Relaxed surfaces of NiCuAl3 (P-3m1)

Miller indices refer to the conventional cell with roughly a = 4.1 Å, c = 9.8 Å. A slab's termination, or an adsorbate's site, needn't be the most stable one. Unless it was free, the lattice is the bulk crystal's, which may come from another functional.

A (11-20) slab (24 Al, 8 Cu and 8 Ni atoms), relaxed in r2SCAN:
40
Lattice="7.0456 0 0 0 9.7653 0 0 0 20.2417" pbc="T T F"
Al 0.048 2.272 7.009
Al 2.378 4.122 7.038
Al 4.668 5.643 7.038
Al 6.998 7.493 7.009
Al 4.66 0.681 7.061
Cu 4.697 3.131 7.093
Cu 2.348 6.634 7.093
Al 2.386 9.085 7.061
Ni 2.38 1.745 7.171
Ni 4.666 8.02 7.171
Al 5.875 4.148 9.047
Al 1.17 5.618 9.047
Al 1.184 0.675 9.065
Ni 5.911 1.743 9.125
Al 3.547 2.25 9.109
Cu 1.175 3.163 9.143
Cu 5.87 6.602 9.143
Al 3.498 7.516 9.109
Ni 1.134 8.022 9.125
Al 5.861 9.09 9.065
Ni 2.388 1.743 11.117
Al 0.025 2.25 11.133
Cu 4.698 3.163 11.099
Cu 2.347 6.602 11.099
Al 7.021 7.516 11.133
Ni 4.657 8.022 11.117
Al 4.707 0.675 11.177
Al 2.353 4.148 11.195
Al 4.693 5.618 11.195
Al 2.339 9.09 11.177
Ni 5.903 1.745 13.071
Cu 1.175 3.131 13.148
Cu 5.871 6.634 13.148
Ni 1.143 8.02 13.071
Al 1.137 0.681 13.181
Al 3.571 2.272 13.233
Al 5.901 4.122 13.204
Al 1.145 5.643 13.204
Al 3.475 7.493 13.233
Al 5.909 9.085 13.181

A (11-20) slab with H added as an adsorbate (24 Al, 8 Cu, 1 H and 8 Ni atoms), relaxed in r2SCAN with the first 20 atoms held:
41
Lattice="7.0456 0 0 0 9.7653 0 0 0 20.2417" pbc="T T F"
Al 4.66 0.681 5.811
Al 0.048 2.272 5.759
Cu 4.697 3.131 5.843
Al 2.378 4.122 5.788
Al 4.668 5.643 5.788
Cu 2.348 6.634 5.843
Al 6.998 7.493 5.759
Al 2.386 9.085 5.811
Ni 2.38 1.745 5.921
Ni 4.666 8.02 5.921
Al 1.184 0.675 7.815
Al 5.875 4.148 7.797
Al 1.17 5.618 7.797
Al 5.861 9.09 7.815
Ni 5.911 1.743 7.875
Al 3.547 2.25 7.859
Cu 1.175 3.163 7.893
Cu 5.87 6.602 7.893
Al 3.498 7.516 7.859
Ni 1.134 8.022 7.875
Cu 4.693 3.165 9.85
Al 4.711 0.677 9.923
Ni 2.386 1.734 9.881
Al 0.017 2.274 9.871
Al 2.359 4.146 9.934
Al 4.718 5.619 9.927
Cu 2.357 6.604 9.866
Al 7.027 7.542 9.895
Ni 4.652 8.028 9.878
Al 2.351 9.085 9.85
Ni 5.905 1.744 11.814
Al 1.107 0.687 11.872
Cu 1.175 3.128 11.894
Al 1.129 5.629 11.922
Cu 5.876 6.632 11.912
Ni 1.223 8.04 11.86
Al 5.891 9.083 11.937
Al 3.574 2.287 11.985
Al 5.892 4.119 11.97
Al 3.514 7.434 11.974
H 2.295 8.726 12.757

A (11-20) slab with H added as an adsorbate (24 Al, 8 Cu, 1 H and 8 Ni atoms), relaxed in r2SCAN with the first 20 atoms held:
41
Lattice="7.0456 0 0 0 9.7653 0 0 0 20.2417" pbc="T T F"
Al 4.66 0.681 5.811
Al 0.048 2.272 5.759
Cu 4.697 3.131 5.843
Al 2.378 4.122 5.788
Al 4.668 5.643 5.788
Cu 2.348 6.634 5.843
Al 6.998 7.493 5.759
Al 2.386 9.085 5.811
Ni 2.38 1.745 5.921
Ni 4.666 8.02 5.921
Al 1.184 0.675 7.815
Al 5.875 4.148 7.797
Al 1.17 5.618 7.797
Al 5.861 9.09 7.815
Ni 5.911 1.743 7.875
Al 3.547 2.25 7.859
Cu 1.175 3.163 7.893
Cu 5.87 6.602 7.893
Al 3.498 7.516 7.859
Ni 1.134 8.022 7.875
Al 4.716 0.686 9.915
Ni 2.39 1.744 9.901
Al 0.031 2.254 9.86
Cu 4.7 3.163 9.859
Al 2.346 4.142 9.947
Al 4.679 5.632 9.915
Cu 2.338 6.594 9.86
Al 7.016 7.514 9.874
Ni 4.657 8.03 9.873
Al 2.357 9.079 9.886
Ni 1.141 8.025 11.805
Al 1.187 0.649 11.876
Ni 5.965 1.786 11.867
Cu 1.183 3.135 11.931
Al 5.855 4.173 11.915
Cu 5.857 6.651 11.89
Al 5.907 9.092 11.919
Al 3.607 2.254 11.998
Al 1.133 5.657 11.976
Al 3.468 7.512 11.987
H 0.174 2.016 12.866

A (11-20) slab with H added as an adsorbate (24 Al, 8 Cu, 1 H and 8 Ni atoms), relaxed in r2SCAN with the first 20 atoms held:
41
Lattice="7.0456 0 0 0 9.7653 0 0 0 20.2417" pbc="T T F"
Al 4.66 0.681 5.811
Al 0.048 2.272 5.759
Cu 4.697 3.131 5.843
Al 2.378 4.122 5.788
Al 4.668 5.643 5.788
Cu 2.348 6.634 5.843
Al 6.998 7.493 5.759
Al 2.386 9.085 5.811
Ni 2.38 1.745 5.921
Ni 4.666 8.02 5.921
Al 1.184 0.675 7.815
Al 5.875 4.148 7.797
Al 1.17 5.618 7.797
Al 5.861 9.09 7.815
Ni 5.911 1.743 7.875
Al 3.547 2.25 7.859
Cu 1.175 3.163 7.893
Cu 5.87 6.602 7.893
Al 3.498 7.516 7.859
Ni 1.134 8.022 7.875
Cu 2.347 6.597 9.838
Al 4.726 0.674 9.913
Ni 2.394 1.739 9.896
Al 0.037 2.322 9.884
Cu 4.694 3.173 9.859
Al 2.35 4.141 9.899
Al 4.7 5.615 9.94
Al 7.013 7.548 9.878
Ni 4.651 8.019 9.862
Al 2.365 9.081 9.893
Al 1.062 0.645 11.777
Ni 5.903 1.737 11.805
Ni 1.135 8.016 11.808
Cu 1.238 3.141 11.947
Al 1.114 5.655 11.897
Cu 5.86 6.63 11.887
Al 3.601 2.287 11.967
Al 5.923 4.112 11.965
Al 3.466 7.495 11.973
Al 5.86 9.077 11.958
H 2.456 3.03 13.074
